Relaxed structures: F-43m CuBr(100) on C2/m Al2O3(100)

2 cells of CuBr(100) on 2 of Al2O3(100), with [001] along [001]; the film is strained by +3.2% and −0.2% in the plane and −2.5% along its normal. The learned potential PET-MAD placed the film on the substrate, for up to three pairs of terminations. DFT then relaxed up to 6 Å on each side of the interface, with the rest of the substrate held and the rest of the film rigid, and the same atoms of each slab alone.

The interface (32 Al, 16 Br, 16 Cu and 48 O atoms), relaxed in r2SCAN+rVV10:
112
Lattice="0 5.6097 0 -5.8057 0 0 0 0 57.6" pbc="T T F"
O -4.354 1.139 7.237
O -1.451 1.139 7.237
O -4.355 4.311 7.262
O -1.452 4.311 7.262
Al -2.902 5.534 7.495
Al 0 5.534 7.495
Al -4.354 2.719 8.075
Al -1.451 2.719 8.075
O -5.805 2.703 9.091
O -2.902 2.703 9.091
O -5.805 5.559 9.314
O -2.902 5.559 9.314
Al -4.354 5.522 10.281
Al -1.451 5.522 10.281
Al -5.805 2.798 10.972
Al -2.902 2.798 10.972
O -4.354 3.965 11.065
O -1.451 3.965 11.065
O -4.353 1.454 11.17
O -1.451 1.454 11.17
O -2.903 2.636 12.918
O 0 2.636 12.918
O -2.903 0.106 13.046
O 0 0.106 13.046
Al -4.354 1.284 13.088
Al -1.451 1.284 13.088
Al -2.903 4.162 13.856
Al 0 4.162 13.856
O -4.354 4.113 14.838
O -1.451 4.113 14.838
O -4.354 1.406 14.947
O -1.451 1.406 14.947
Al -2.903 1.357 15.929
Al 0 1.357 15.929
Al -4.354 4.235 16.697
Al -1.451 4.235 16.697
O -2.903 5.413 16.738
O 0 5.413 16.738
O -2.903 2.883 16.867
O 0 2.883 16.867
O -4.354 4.061 18.62
O -1.451 4.061 18.62
O -4.354 1.531 18.748
O -1.451 1.531 18.748
Al -2.903 2.709 18.79
Al 0 2.709 18.79
Al -4.354 5.587 19.558
Al -1.451 5.587 19.558
O -2.903 5.538 20.54
O 0 5.538 20.54
O -2.903 2.831 20.649
O 0 2.831 20.649
Al -4.354 2.782 21.63
Al -1.451 2.782 21.63
Al -2.903 0.05 22.398
Al 0 0.05 22.398
O -4.354 1.228 22.44
O -1.451 1.228 22.44
O -4.354 4.308 22.568
O -1.451 4.308 22.568
O -2.903 5.484 24.321
O -0.005 5.486 24.326
O -2.904 2.971 24.44
O -0.006 2.97 24.449
Al -4.357 4.14 24.514
Al -1.455 4.142 24.516
Al -2.901 1.413 25.222
Al -0.012 1.411 25.236
O -4.353 1.366 26.184
O -1.464 1.367 26.211
O -4.355 4.242 26.39
O -1.463 4.243 26.398
Al -2.912 4.203 27.405
Al -0.003 4.227 27.396
Al -4.373 1.411 27.994
Al -1.444 1.414 28.056
O -5.804 0.185 28.238
O -2.918 2.615 28.209
O 0 2.635 28.183
O -2.92 0.154 28.302
Cu -2.99 5.435 30.686
Br -4.675 3.932 30.907
Br -1.421 1.468 31.026
Cu -2.807 3.22 32.216
Cu -5.521 0.121 32.258
Br -4.215 1.533 33.687
Br -1.324 4.336 33.719
Cu -2.865 0.055 35.064
Cu -5.741 2.833 35.062
Br -1.396 1.468 36.436
Br -4.299 4.272 36.436
Cu -5.75 0.065 37.807
Cu -2.848 2.87 37.807
Br -4.299 1.468 39.179
Br -1.396 4.272 39.179
Cu -2.848 0.065 40.55
Cu -5.75 2.87 40.55
Br -1.396 1.468 41.922
Br -4.299 4.272 41.922
Cu -5.75 0.065 43.293
Cu -2.848 2.87 43.293
Br -4.299 1.468 44.665
Br -1.396 4.272 44.665
Cu -2.848 0.065 46.036
Cu -5.75 2.87 46.036
Br -1.436 1.504 47.395
Br -4.336 4.315 47.389
Cu -5.753 0.327 48.899
Cu -3.098 2.913 48.918
Cu -5.538 2.713 49.889
Br -1.376 4.264 50.102
Br -3.959 1.137 50.314

The strained slab of F-43m CuBr(100) alone (16 Br and 16 Cu atoms), relaxed in r2SCAN+rVV10:
32
Lattice="0 5.6097 0 -5.8057 0 0 0 0 33.6" pbc="T T F"
Br -1.146 1.741 7.022
Br -4.365 4.232 7.247
Cu -2.715 0.173 7.464
Cu -0.297 5.569 8.448
Cu -2.947 2.56 8.453
Br -4.446 1.359 9.931
Br -1.53 4.148 9.956
Cu -2.936 0.024 11.292
Cu -0.013 2.81 11.323
Br -1.476 1.401 12.683
Br -4.379 4.206 12.683
Cu -2.928 2.804 14.054
Cu -0.025 5.609 14.054
Br -4.379 1.401 15.426
Br -1.476 4.206 15.426
Cu -0.025 2.804 16.797
Cu -2.928 5.609 16.797
Br -1.476 1.401 18.169
Br -4.379 4.206 18.169
Cu -2.928 2.804 19.54
Cu -0.025 5.609 19.54
Br -4.379 1.401 20.912
Br -1.476 4.206 20.912
Cu -0.025 2.804 22.283
Cu -2.928 5.609 22.283
Br -1.516 1.438 23.641
Br -4.416 4.249 23.635
Cu -0.027 0.26 25.145
Cu -3.178 2.847 25.165
Cu -5.618 2.647 26.136
Br -1.456 4.198 26.349
Br -4.039 1.071 26.561

The interface (32 Al, 16 Br, 16 Cu and 48 O atoms), relaxed in r2SCAN+rVV10:
112
Lattice="0 5.6097 0 -5.8057 0 0 0 0 60.48" pbc="T T F"
O -4.354 1.139 7.136
O -1.451 1.139 7.136
O -4.355 4.311 7.16
O -1.452 4.311 7.16
Al -2.902 5.534 7.394
Al 0 5.534 7.394
Al -4.354 2.719 7.974
Al -1.451 2.719 7.974
O -5.805 2.703 8.989
O -2.902 2.703 8.989
O -5.805 5.559 9.213
O -2.902 5.559 9.213
Al -4.354 5.522 10.18
Al -1.451 5.522 10.18
Al -5.805 2.798 10.871
Al -2.902 2.798 10.871
O -4.354 3.965 10.963
O -1.451 3.965 10.963
O -4.353 1.454 11.069
O -1.451 1.454 11.069
O -2.903 2.636 12.817
O 0 2.636 12.817
O -2.903 0.106 12.945
O 0 0.106 12.945
Al -4.354 1.284 12.987
Al -1.451 1.284 12.987
Al -2.903 4.162 13.755
Al 0 4.162 13.755
O -4.354 4.113 14.737
O -1.451 4.113 14.737
O -4.354 1.406 14.845
O -1.451 1.406 14.845
Al -2.903 1.357 15.827
Al 0 1.357 15.827
Al -4.354 4.235 16.595
Al -1.451 4.235 16.595
O -2.903 5.413 16.637
O 0 5.413 16.637
O -2.903 2.883 16.765
O 0 2.883 16.765
O -4.354 4.061 18.518
O -1.451 4.061 18.518
O -4.354 1.531 18.647
O -1.451 1.531 18.647
Al -2.903 2.709 18.689
Al 0 2.709 18.689
Al -4.354 5.587 19.456
Al -1.451 5.587 19.456
O -2.903 5.538 20.438
O 0 5.538 20.438
O -2.903 2.831 20.547
O 0 2.831 20.547
Al -4.354 2.782 21.529
Al -1.451 2.782 21.529
Al -2.903 0.05 22.297
Al 0 0.05 22.297
O -4.354 1.228 22.339
O -1.451 1.228 22.339
O -4.354 4.308 22.467
O -1.451 4.308 22.467
O -2.901 5.485 24.223
O -0.001 5.485 24.223
O -2.901 2.975 24.338
O -0.001 2.975 24.336
Al -4.354 4.141 24.411
Al -1.451 4.143 24.412
Al -2.899 1.417 25.116
Al -0.002 1.417 25.114
O -4.354 1.382 26.078
O -1.45 1.382 26.09
O -4.354 4.238 26.293
O -1.449 4.238 26.297
Al -5.803 4.222 27.306
Al -2.903 4.221 27.304
Al -4.354 1.408 27.89
Al -1.448 1.411 27.913
O -5.799 0.187 28.149
O -2.907 0.186 28.143
O -5.8 2.637 28.128
O -2.906 2.637 28.127
Br -1.754 1.029 31.025
Cu -1.962 2.58 32.696
Cu -0.266 0.795 32.781
Br -4.143 1.43 33.885
Br -1.441 4.401 33.988
Cu -0.243 2.502 34.851
Cu -3.1 5.5 35.49
Br -1.51 1.357 36.622
Br -4.55 4.022 36.615
Cu -2.993 2.728 37.978
Cu -0.091 5.533 37.978
Br -4.445 1.325 39.349
Br -1.542 4.13 39.349
Cu -0.091 2.728 40.721
Cu -2.993 5.533 40.721
Br -1.542 1.325 42.092
Br -4.445 4.13 42.092
Cu -2.993 2.728 43.464
Cu -0.091 5.533 43.464
Br -4.445 1.325 44.835
Br -1.542 4.13 44.835
Cu -0.091 2.728 46.207
Cu -2.993 5.533 46.207
Br -1.542 1.325 47.578
Br -4.445 4.13 47.578
Cu -2.995 2.742 48.972
Cu -0.092 5.524 48.971
Br -4.441 1.322 50.313
Br -1.536 4.126 50.34
Cu -5.37 3.257 51.438
Cu -3.508 4.995 51.436
Br -4.436 4.125 53.359

The strained slab of F-43m CuBr(100) alone (16 Br and 16 Cu atoms), relaxed in r2SCAN+rVV10:
32
Lattice="0 5.6097 0 -5.8057 0 0 0 0 35.84" pbc="T T F"
Br -1.639 1.149 6.728
Cu -2.019 2.541 8.511
Cu -0.279 0.781 8.563
Br -4.137 1.422 9.663
Br -1.436 4.407 9.739
Cu -0.213 2.539 10.624
Cu -3.072 5.49 11.262
Br -1.493 1.371 12.382
Br -4.538 4.031 12.387
Cu -2.986 2.733 13.731
Cu -0.084 5.538 13.731
Br -4.438 1.331 15.102
Br -1.535 4.136 15.102
Cu -0.084 2.733 16.474
Cu -2.986 5.538 16.474
Br -1.535 1.331 17.845
Br -4.438 4.136 17.845
Cu -2.986 2.733 19.216
Cu -0.084 5.538 19.216
Br -4.438 1.331 20.588
Br -1.535 4.136 20.588
Cu -0.084 2.733 21.959
Cu -2.986 5.538 21.959
Br -1.535 1.331 23.331
Br -4.438 4.136 23.331
Cu -2.989 2.747 24.725
Cu -0.085 5.529 24.724
Br -4.434 1.327 26.066
Br -1.529 4.132 26.093
Cu -5.363 3.263 27.191
Cu -3.501 5.001 27.189
Br -4.429 4.13 29.112
